Relaxed structures from a DFT study of interstitial H in amorphous In-Sn oxide (In:Sn = 9:1)

They can include metastable forms and reference structures, such as a clean host or a free molecule. Learned potentials proposed many of the starting structures, and made any amorphous part.

A periodic cell (HIn54O93Sn6, charge -1), relaxed in HSE06:
154
Lattice="12.6639 0 0 0 12.6639 0 0 0 12.6639" pbc="T T T"
O 0.561 4.388 0.128
O 11.245 6.198 0.058
In 10.821 4.168 0.189
O 11.595 2.191 0.266
O 8.716 3.681 0.439
O 3.351 2.776 0.636
In 7.165 5.16 0.553
O 11.2 11.52 0.719
In 1.211 2.373 0.763
In 3.947 4.864 0.763
O 1.691 0.313 0.954
In 10.261 0.699 1.038
O 6.114 2.005 1.184
O 7.514 9.156 1.348
O 5.484 6.23 1.397
In 10.579 7.693 1.411
In 5.609 8.287 1.462
O 1.632 10.328 1.693
O 2.314 5.98 1.813
In 7.345 11.384 1.807
In 1.856 8.211 1.868
In 0.238 11.874 1.939
O 8.419 0.574 1.992
In 0.271 5.355 2.085
O 3.84 8.985 2.116
O 11.085 4.363 2.317
O 12.49 7.39 2.316
In 3.449 11.129 2.315
In 4.394 2.012 2.358
O 8.985 6.697 2.359
O 5.425 11.805 2.444
O 11.698 0.875 2.526
Sn 7.543 2.322 2.579
O 7.263 4.426 2.57
O 1.071 3.406 2.712
O 4.373 4.13 2.755
O 10.384 9.128 2.935
O 3.351 0.537 3.33
In 9.336 4.918 3.416
In 8.334 8.497 3.357
In 5.742 5.695 3.499
O 6.239 7.804 3.546
O 7.824 10.544 3.648
In 11.877 2.555 3.665
In 2.631 4.658 3.726
O 9.003 2.823 3.819
O 6.058 1.782 3.862
O 0.693 11.772 3.976
O 1.407 8.563 4.132
In 11.91 8.54 4.174
O 3.708 6.764 4.342
O 3.942 10.586 4.404
In 5.272 12.346 4.521
O 1.058 5.738 4.567
In 4.699 8.646 4.743
H 10.843 0.976 4.789
O 11.065 3.86 5.028
In 2.383 1.211 5.072
O 0.524 1.994 5.223
O 3.245 3.313 5.187
O 10.957 7.002 5.19
In 1.837 10.471 5.193
O 5.749 4.861 5.337
O 8.629 5.372 5.316
In 11.797 12.216 5.285
Sn 2.122 7.197 5.548
O 8.568 8.503 5.469
In 8.351 10.633 5.623
In 5.559 2.822 5.67
O 12.3 10.014 5.702
O 4.398 1.048 5.884
In 12.08 5.432 5.926
O 6.712 11.921 5.955
In 9.252 3.406 6.112
O 9.829 11.893 6.211
O 2.894 8.924 6.283
O 2.135 12.172 6.324
Sn 9.307 6.879 6.492
O 5.452 7.941 6.568
O 7.387 2.7 6.748
O 3.103 6.083 7.014
O 0.571 7.31 6.979
In 2.864 3.979 7.133
In 5.503 5.911 7.089
In 12.594 2.355 7.179
O 0.678 4.469 7.242
O 12.248 0.221 7.287
O 10.397 5.166 7.323
O 10.377 2.16 7.448
O 2.212 2.08 7.64
In 12.138 9.095 7.595
O 7.597 6.628 7.726
O 7.703 10.188 7.682
O 4.543 11.122 7.713
In 3.492 0.286 7.762
O 4.992 3.942 7.827
O 10.267 8.132 7.805
Sn 10.247 0.159 7.961
Sn 6.45 11.867 7.954
In 6.567 8.515 8.204
In 3.288 9.528 8.244
O 5.484 0.891 8.328
O 11.019 10.777 8.385
O 1.224 9.996 8.524
In 1.51 6.216 8.559
In 6.552 2.565 8.663
O 8.369 0.107 8.761
In 9.359 9.659 8.931
In 0.357 11.868 8.996
O 12.562 2.918 9.247
In 11.17 4.584 9.172
O 2.552 4.534 9.331
O 4.955 9.047 9.36
O 2.199 0.151 9.476
O 5.522 6.264 9.499
O 2.485 7.803 9.629
In 2.062 2.45 9.732
O 11.249 0.216 9.767
O 7.529 3.988 9.786
O 9.823 5.997 9.934
In 7.773 6.113 9.865
O 7.932 8.393 9.883
O 6.477 11.348 9.9
O 0.011 6.002 10.059
In 4.531 4.553 10.18
O 4.118 2.538 10.28
O 11.896 8.939 10.277
In 4.352 7.623 10.721
O 9.229 10.732 10.746
O 6.891 1.481 10.787
O 10.412 3.473 10.82
In 1.32 9.262 10.772
Sn 7.976 12.346 10.84
In 11.738 1.812 10.878
In 10.981 7.255 10.949
O 3.076 10.373 11.088
O 0.434 11.207 11.112
In 8.453 2.8 11.253
In 5.097 10.813 11.34
O 1.162 1.682 11.403
O 3.415 5.907 11.633
In 11.125 10.555 11.577
In 2.229 12.349 11.645
O 9.333 0.881 11.755
In 1.29 5.998 11.763
O 7.673 6.649 11.924
In 5.109 1.889 11.979
O 5.518 8.797 12.049
In 7.892 8.837 11.953
O 5.58 4.168 12.09
O 4.29 12.615 12.104
O 10.046 8.705 12.316
O 1.306 7.943 12.426
O 7.103 11.308 12.389

A periodic cell (HIn54O93Sn6, charge -1), relaxed in r2SCAN:
154
Lattice="12.6639 0 0 0 12.6639 0 0 0 12.6639" pbc="T T T"
O 11.286 6.174 0.051
O 0.57 4.342 0.206
In 10.928 4.131 0.268
O 11.643 2.101 0.471
O 8.793 3.689 0.581
In 7.249 5.212 0.609
O 3.417 2.714 0.67
In 4.015 4.813 0.749
In 1.294 2.343 0.824
O 11.231 11.479 0.755
O 1.692 0.265 0.986
In 10.265 0.613 1.204
O 6.192 2.001 1.207
O 7.537 9.145 1.343
O 5.509 6.192 1.401
In 10.578 7.663 1.373
In 5.618 8.253 1.45
O 1.7 10.303 1.534
O 2.359 5.978 1.776
In 7.274 11.338 1.845
In 1.908 8.218 1.872
In 0.253 11.807 1.97
O 8.405 0.476 2.098
In 0.335 5.41 2.186
O 8.889 6.652 2.208
O 12.506 7.455 2.308
O 3.909 8.999 2.253
In 3.407 11.218 2.35
In 4.493 1.936 2.425
O 11.151 4.413 2.449
O 5.375 11.978 2.406
Sn 7.623 2.292 2.614
O 7.261 4.379 2.638
O 11.591 0.697 2.848
O 1.09 3.372 2.768
O 4.411 4.077 2.762
O 10.31 9.057 2.899
O 3.272 0.566 3.31
In 9.271 4.942 3.339
In 8.293 8.482 3.362
In 5.73 5.64 3.547
O 6.278 7.708 3.523
In 11.852 2.597 3.607
In 2.685 4.612 3.743
O 9.203 2.81 3.759
O 7.403 10.457 3.754
O 6.159 1.748 3.924
O 0.912 11.631 3.923
O 1.488 8.521 4.112
In 11.904 8.641 4.167
O 3.755 6.678 4.325
O 4.025 10.616 4.444
O 1.067 5.708 4.515
In 5.452 12.255 4.55
In 4.761 8.641 4.675
O 10.248 11.421 4.758
In 2.377 1.144 5.092
O 0.338 1.565 5.136
O 10.986 6.995 5.115
O 3.175 3.211 5.186
O 8.69 5.356 5.276
In 1.965 10.39 5.266
In 12.03 12.178 5.251
O 11.302 3.592 5.352
O 5.755 4.764 5.383
Sn 2.177 7.161 5.542
O 8.588 8.513 5.468
In 8.542 10.73 5.523
In 5.636 2.721 5.772
O 12.51 9.933 5.763
O 4.435 0.952 5.867
In 12.122 5.469 5.943
O 6.94 12.09 5.999
In 9.324 3.502 6.215
O 2.999 8.854 6.325
O 2.074 12.124 6.412
H 9.467 0.139 6.526
Sn 9.348 6.903 6.462
O 5.555 7.891 6.478
O 7.509 2.655 6.776
O 3.166 6.03 7.007
O 0.608 7.239 6.97
In 12.598 2.427 7.093
In 2.95 3.921 7.149
In 5.527 5.875 7.117
O 0.747 4.433 7.212
O 12.155 0.328 7.288
O 10.424 5.241 7.306
O 2.2 2.028 7.574
In 12.179 9.05 7.627
O 7.838 10.261 7.628
O 7.651 6.595 7.703
O 4.623 11.099 7.663
In 3.524 0.259 7.773
O 10.388 2.47 7.818
O 10.312 8.108 7.812
O 5.072 3.83 7.85
Sn 6.52 11.878 7.963
Sn 10.206 0.364 8.073
In 6.679 8.544 8.078
O 10.948 10.865 8.166
O 5.509 0.892 8.34
In 3.343 9.537 8.316
O 1.239 9.991 8.52
In 1.533 6.144 8.574
In 6.75 2.447 8.726
O 8.311 0.314 8.927
In 9.441 9.668 8.939
In 0.344 11.875 8.915
In 11.063 4.365 9.148
O 12.608 2.837 9.293
O 2.611 4.471 9.304
O 5.071 8.96 9.308
O 2.179 0.148 9.468
O 5.564 6.162 9.462
O 2.525 7.765 9.592
In 2.033 2.406 9.722
O 11.245 0.158 9.839
O 7.65 3.934 9.825
In 7.797 6.094 9.849
O 7.988 8.386 9.836
O 6.523 11.311 9.903
O 9.842 5.87 9.957
O 0.043 5.938 10.082
O 11.858 8.933 10.133
In 4.594 4.436 10.169
O 4.069 2.446 10.341
In 4.403 7.539 10.669
In 1.32 9.218 10.719
O 3.109 10.354 10.818
O 9.243 10.74 10.761
O 6.878 1.472 10.909
In 11.033 7.187 10.878
Sn 7.976 12.35 10.922
In 11.775 1.733 11.006
O 10.462 3.383 10.955
O 0.444 11.162 11.093
In 5.101 10.759 11.306
In 8.458 2.785 11.404
O 1.185 1.641 11.464
O 3.443 5.837 11.612
In 11.146 10.539 11.589
In 2.22 12.302 11.638
In 1.308 5.953 11.808
O 9.35 0.852 11.893
O 7.674 6.671 11.901
In 7.922 8.86 11.92
In 5.087 1.83 12.043
O 5.494 8.758 12.041
O 5.665 4.133 12.09
O 4.271 12.519 12.149
O 10.1 8.679 12.253
O 1.326 7.935 12.396
O 7.087 11.249 12.409

A periodic cell (HIn54O93Sn6, charge -1), relaxed in HSE06:
154
Lattice="12.6639 0 0 0 12.6639 0 0 0 12.6639" pbc="T T T"
O 11.264 6.171 0.065
O 0.575 4.369 0.182
In 10.898 4.135 0.253
O 11.633 2.125 0.422
O 8.776 3.702 0.524
In 7.191 5.15 0.564
O 3.398 2.731 0.687
In 1.276 2.363 0.797
In 3.985 4.823 0.753
O 11.243 11.486 0.765
O 1.654 0.298 0.958
In 10.271 0.624 1.176
O 6.15 2.001 1.234
O 7.526 9.121 1.314
O 5.503 6.183 1.389
In 10.586 7.666 1.394
In 5.623 8.238 1.437
O 1.704 10.325 1.59
O 2.35 5.973 1.791
In 7.297 11.334 1.839
In 1.905 8.223 1.863
In 0.264 11.84 1.981
O 8.402 0.499 2.062
In 0.318 5.401 2.135
O 3.9 8.986 2.168
O 8.931 6.673 2.267
O 12.52 7.438 2.299
In 4.457 1.976 2.44
O 11.137 4.403 2.429
In 3.455 11.159 2.351
O 5.403 11.913 2.441
Sn 7.594 2.277 2.624
O 7.252 4.377 2.604
O 1.074 3.39 2.746
O 11.599 0.748 2.792
O 4.386 4.1 2.769
O 10.348 9.053 2.925
O 3.316 0.539 3.327
In 9.256 4.923 3.329
In 8.313 8.468 3.363
In 5.728 5.64 3.53
O 6.271 7.709 3.516
In 11.872 2.603 3.609
In 2.656 4.634 3.733
O 7.512 10.429 3.704
O 9.152 2.819 3.758
O 6.137 1.76 3.933
O 0.872 11.641 3.942
O 1.489 8.521 4.117
In 11.936 8.606 4.168
O 3.755 6.702 4.339
O 4.035 10.569 4.435
O 1.074 5.73 4.536
In 5.388 12.286 4.557
In 4.778 8.612 4.713
O 10.2 11.561 4.863
In 2.37 1.153 5.078
O 0.334 1.569 5.147
O 3.117 3.223 5.164
O 11.02 7.014 5.167
In 1.966 10.389 5.244
O 11.292 3.61 5.321
O 8.733 5.364 5.276
In 12.039 12.158 5.304
O 5.763 4.77 5.365
O 8.598 8.506 5.473
In 8.529 10.714 5.515
Sn 2.179 7.168 5.553
In 5.662 2.735 5.788
O 12.505 9.926 5.755
O 4.426 0.994 5.875
In 12.131 5.458 5.941
O 6.874 12.005 5.989
In 9.339 3.515 6.211
O 2.991 8.861 6.33
O 2.108 12.128 6.368
Sn 9.37 6.909 6.469
O 5.575 7.87 6.493
H 9.458 0.114 6.582
O 7.527 2.67 6.783
O 3.166 6.026 7.001
O 0.629 7.245 6.987
In 12.61 2.419 7.099
In 2.946 3.923 7.127
In 5.53 5.861 7.11
O 0.747 4.426 7.204
O 12.167 0.324 7.311
O 10.441 5.245 7.311
O 2.209 2.036 7.578
In 12.187 9.05 7.615
O 7.835 10.255 7.648
O 7.668 6.59 7.707
O 4.592 11.112 7.703
In 3.51 0.265 7.767
O 10.412 2.477 7.792
O 5.068 3.822 7.81
O 10.317 8.128 7.819
Sn 6.497 11.854 7.968
Sn 10.209 0.396 8.092
In 6.7 8.524 8.088
O 11.001 10.841 8.22
O 5.52 0.885 8.318
In 3.332 9.533 8.32
O 1.234 9.982 8.534
In 1.549 6.146 8.571
In 6.77 2.415 8.725
O 8.306 0.327 8.949
In 9.448 9.682 8.949
In 0.316 11.855 8.949
In 11.086 4.389 9.144
O 12.62 2.867 9.282
O 2.621 4.47 9.285
O 5.064 8.924 9.266
O 2.158 0.146 9.456
O 5.569 6.134 9.461
O 2.526 7.763 9.611
In 2.044 2.411 9.705
O 11.242 0.206 9.831
O 7.64 3.911 9.824
In 7.815 6.066 9.834
O 8.005 8.378 9.843
O 6.51 11.312 9.909
O 9.859 5.882 9.952
O 0.06 5.949 10.079
In 4.585 4.431 10.168
O 11.876 8.923 10.22
O 4.068 2.453 10.349
In 4.416 7.533 10.649
In 1.331 9.227 10.735
O 3.114 10.36 10.837
O 9.261 10.752 10.762
O 6.873 1.466 10.926
O 10.463 3.392 10.928
In 11.038 7.18 10.902
Sn 7.968 12.339 10.926
In 11.799 1.77 10.979
O 0.437 11.166 11.103
In 5.102 10.77 11.329
O 1.196 1.669 11.441
In 8.479 2.756 11.376
O 3.445 5.839 11.607
In 11.141 10.512 11.625
In 2.212 12.319 11.628
In 1.325 5.97 11.785
O 9.335 0.842 11.889
O 7.656 6.617 11.883
In 7.914 8.781 11.922
O 5.498 8.749 12.019
In 5.081 1.83 12.05
O 5.62 4.118 12.095
O 4.254 12.53 12.143
O 10.079 8.661 12.279
O 1.343 7.934 12.404
O 7.067 11.279 12.418

A periodic cell (HIn54O93Sn6, charge -1), relaxed in r2SCAN:
154
Lattice="12.6639 0 0 0 12.6639 0 0 0 12.6639" pbc="T T T"
O 11.134 6.214 0.129
In 10.971 4.164 0.16
O 0.552 4.425 0.223
O 11.663 2.11 0.292
O 8.852 3.705 0.341
O 11.278 11.536 0.539
O 3.432 2.827 0.628
In 7.315 5.214 0.561
In 1.301 2.434 0.769
In 4.073 4.914 0.838
O 1.603 0.35 0.936
In 10.289 0.639 0.992
O 6.197 1.984 1.163
In 10.537 7.763 1.415
O 7.55 9.176 1.395
O 5.632 6.21 1.508
In 5.638 8.267 1.493
O 1.659 10.284 1.562
In 1.838 8.175 1.835
In 7.362 11.339 1.773
O 8.455 0.488 1.932
O 2.369 5.952 1.884
In 0.23 11.802 1.871
In 0.319 5.363 2.23
O 8.915 6.711 2.32
O 12.466 7.41 2.312
O 3.854 8.876 2.298
In 3.423 11.075 2.331
In 4.471 2.003 2.357
O 11.122 4.348 2.389
O 5.42 11.703 2.367
Sn 7.661 2.261 2.526
O 7.379 4.34 2.558
O 11.428 0.557 2.82
O 1.045 3.319 2.798
O 4.493 4.109 2.787
O 10.361 9.151 3.006
O 3.347 0.481 3.132
In 9.358 4.963 3.398
In 8.3 8.515 3.38
In 11.645 2.545 3.547
In 5.949 5.611 3.582
O 6.258 7.754 3.631
O 9.232 2.752 3.67
O 7.647 10.562 3.712
O 6.19 1.67 3.81
In 2.758 4.7 3.781
O 0.895 11.719 3.888
O 1.412 8.515 4.139
In 11.894 8.416 4.211
O 3.917 10.587 4.442
O 0.964 5.723 4.493
O 3.671 6.638 4.462
In 5.447 12.167 4.45
In 4.603 8.583 4.673
In 2.242 1 4.793
O 0.168 1.479 5.005
O 3.246 3.051 5.02
O 10.876 6.783 5.086
In 11.857 12.171 5.075
H 1.107 3.324 5.215
O 8.405 5.398 5.182
O 11.073 3.617 5.312
In 1.818 10.396 5.262
O 5.582 4.7 5.37
O 8.645 8.56 5.462
In 5.587 2.611 5.604
Sn 2.047 7.116 5.597
In 8.472 10.701 5.598
O 4.37 0.868 5.686
O 12.286 9.989 5.655
O 9.88 12.205 5.809
O 6.896 12.094 5.928
O 0.99 3.671 6.107
In 12.07 5.354 6.057
In 9.12 3.47 6.247
O 2.853 8.854 6.305
Sn 9.213 6.862 6.44
O 2.03 12.224 6.371
O 5.309 7.89 6.573
O 7.282 2.748 6.818
In 12.248 2.342 6.991
O 2.841 5.812 7.05
O 0.479 7.293 6.962
O 12.133 0.113 7.142
In 2.959 3.643 7.096
In 5.534 5.883 7.072
O 9.994 5.147 7.303
O 4.65 11.043 7.511
In 3.637 0.213 7.583
O 10.215 2.088 7.553
In 12.105 9.157 7.648
O 7.658 10.159 7.591
O 7.523 6.693 7.704
O 10.298 8.003 7.786
Sn 10.213 0.045 7.856
Sn 6.524 11.9 7.894
O 12.59 4.66 7.992
O 10.651 10.715 8.039
O 5.525 0.953 8.146
O 4.975 4.148 8.066
In 6.416 8.56 8.186
In 3.258 9.55 8.226
O 1.214 10.17 8.416
In 1.401 6.149 8.638
O 8.365 0.067 8.678
In 6.405 2.674 8.8
In 0.608 12.202 8.813
O 0.329 1.96 8.92
In 9.263 9.491 8.888
In 10.959 4.91 9.178
O 2.531 0.226 9.376
O 4.907 9.236 9.432
In 2.278 2.473 9.616
O 5.496 6.455 9.576
O 2.454 7.877 9.575
O 7.686 4.067 9.734
O 11.249 12.661 9.772
In 7.681 6.212 9.921
O 7.764 8.446 9.879
O 6.427 11.472 9.863
O 2.323 4.694 9.976
O 9.735 6.225 10.1
O 11.867 9.121 10.113
O 4.362 2.656 10.193
O 12.607 6.224 10.217
In 4.487 4.747 10.278
O 6.981 1.551 10.738
O 10.69 3.45 10.694
O 9.177 10.702 10.66
In 11.913 1.716 10.781
In 4.311 7.81 10.804
In 1.305 9.325 10.771
Sn 7.998 12.373 10.773
O 0.584 11.365 10.951
In 8.634 2.837 11.13
In 11.075 7.42 11.074
O 3.092 10.367 11.233
In 11.177 10.895 11.226
In 5.116 10.884 11.347
O 1.331 1.79 11.371
O 9.419 0.881 11.668
In 1.423 5.912 11.708
In 2.303 12.417 11.661
O 3.57 6.133 11.838
In 5.206 1.99 11.974
O 7.614 6.784 11.978
In 7.931 8.964 11.956
O 4.346 0.055 12.088
O 5.671 4.235 12.108
O 5.534 8.914 12.14
O 10.072 8.822 12.33
O 7.163 11.3 12.34
O 1.26 7.917 12.388

A periodic cell (HIn54O93Sn6, charge -1), relaxed in HSE06:
154
Lattice="12.6639 0 0 0 12.6639 0 0 0 12.6639" pbc="T T T"
O 11.151 6.207 0.15
O 11.647 2.129 0.241
In 10.947 4.168 0.155
O 0.552 4.439 0.202
O 8.834 3.715 0.293
In 7.262 5.165 0.531
O 11.306 11.553 0.512
O 3.412 2.829 0.638
In 1.283 2.454 0.743
In 4.036 4.907 0.83
O 1.586 0.384 0.906
In 10.292 0.639 0.964
O 6.16 1.984 1.165
In 10.53 7.732 1.447
O 7.507 9.153 1.397
O 5.604 6.196 1.485
In 5.614 8.246 1.487
O 1.674 10.304 1.588
In 1.829 8.182 1.843
In 7.361 11.319 1.772
O 8.44 0.48 1.88
O 2.346 5.944 1.891
In 0.244 11.831 1.861
In 0.295 5.362 2.196
O 12.476 7.404 2.322
O 3.841 8.859 2.277
In 4.445 2.017 2.358
O 11.104 4.356 2.382
O 8.926 6.699 2.37
In 3.447 11.035 2.352
O 5.432 11.672 2.401
Sn 7.641 2.235 2.496
O 7.347 4.324 2.535
O 11.437 0.594 2.761
O 1.004 3.331 2.774
O 4.446 4.113 2.782
O 10.368 9.109 3.028
O 3.36 0.47 3.147
In 9.313 4.916 3.385
In 8.295 8.493 3.384
In 11.623 2.548 3.536
In 5.895 5.596 3.537
O 9.232 2.734 3.574
O 6.236 7.73 3.622
O 7.737 10.542 3.68
O 6.19 1.675 3.802
In 2.709 4.71 3.769
O 0.855 11.696 3.884
In 11.907 8.414 4.222
O 1.411 8.516 4.159
O 3.933 10.554 4.445
O 0.957 5.73 4.525
O 3.653 6.632 4.47
In 5.4 12.19 4.46
In 4.61 8.549 4.705
In 2.226 1.028 4.776
O 0.139 1.46 4.99
O 3.172 3.061 4.993
In 11.871 12.141 5.109
H 1.084 3.312 5.237
O 8.475 5.375 5.216
O 10.922 6.819 5.165
O 11.043 3.613 5.308
O 5.619 4.677 5.332
In 1.831 10.393 5.253
O 8.624 8.536 5.467
In 5.646 2.609 5.607
Sn 2.042 7.121 5.616
In 8.451 10.675 5.593
O 4.387 0.925 5.687
O 12.299 9.988 5.665
O 6.856 12.029 5.919
O 9.901 12.124 5.853
O 0.947 3.644 6.127
In 12.078 5.334 6.06
In 9.141 3.509 6.321
O 2.881 8.855 6.306
O 2.07 12.238 6.312
Sn 9.252 6.873 6.454
O 5.354 7.838 6.569
O 7.302 2.773 6.842
In 12.234 2.3 6.974
O 2.798 5.807 7.044
In 5.645 5.844 7.034
O 0.51 7.348 6.994
In 2.953 3.664 7.068
O 12.147 0.094 7.16
O 10.012 5.165 7.348
O 10.218 2.045 7.529
O 4.628 11.067 7.541
In 3.646 0.241 7.565
In 12.115 9.167 7.643
O 7.65 10.14 7.601
O 7.558 6.68 7.716
O 10.292 8.049 7.798
Sn 10.224 0.02 7.876
Sn 6.515 11.879 7.9
O 5 4.171 8.041
O 12.605 4.736 7.998
O 5.553 0.946 8.127
O 10.702 10.716 8.142
In 6.425 8.528 8.195
In 3.245 9.563 8.235
O 1.215 10.186 8.401
In 1.41 6.183 8.646
O 8.375 0.016 8.679
In 6.379 2.676 8.813
In 0.617 12.201 8.83
O 0.325 2.007 8.899
In 9.251 9.51 8.908
In 11.003 4.965 9.205
O 2.524 0.263 9.335
O 4.903 9.205 9.399
In 2.284 2.501 9.57
O 5.524 6.443 9.61
O 2.456 7.904 9.604
O 7.676 4.057 9.745
O 11.266 0.048 9.78
In 7.706 6.199 9.932
O 7.768 8.442 9.892
O 6.422 11.465 9.866
O 2.331 4.72 9.971
O 9.756 6.258 10.113
O 4.378 2.674 10.174
O 12.619 6.262 10.239
O 11.901 9.142 10.221
In 4.479 4.757 10.264
O 6.982 1.541 10.731
O 10.688 3.472 10.672
O 9.196 10.71 10.68
In 11.944 1.772 10.751
In 4.327 7.798 10.789
In 1.324 9.343 10.816
Sn 7.988 12.354 10.78
O 0.611 11.398 10.93
In 8.646 2.817 11.102
In 11.078 7.44 11.118
O 3.098 10.414 11.211
In 11.2 10.955 11.194
O 1.352 1.823 11.338
In 5.119 10.889 11.356
In 2.314 12.457 11.644
O 9.393 0.871 11.662
In 1.431 5.93 11.705
O 3.568 6.135 11.836
In 5.204 1.996 11.96
O 7.595 6.744 11.981
In 7.916 8.907 11.977
O 4.35 0.073 12.062
O 5.63 4.218 12.109
O 5.508 8.908 12.136
O 7.145 11.291 12.342
O 1.295 7.925 12.411
O 10.012 8.764 12.378
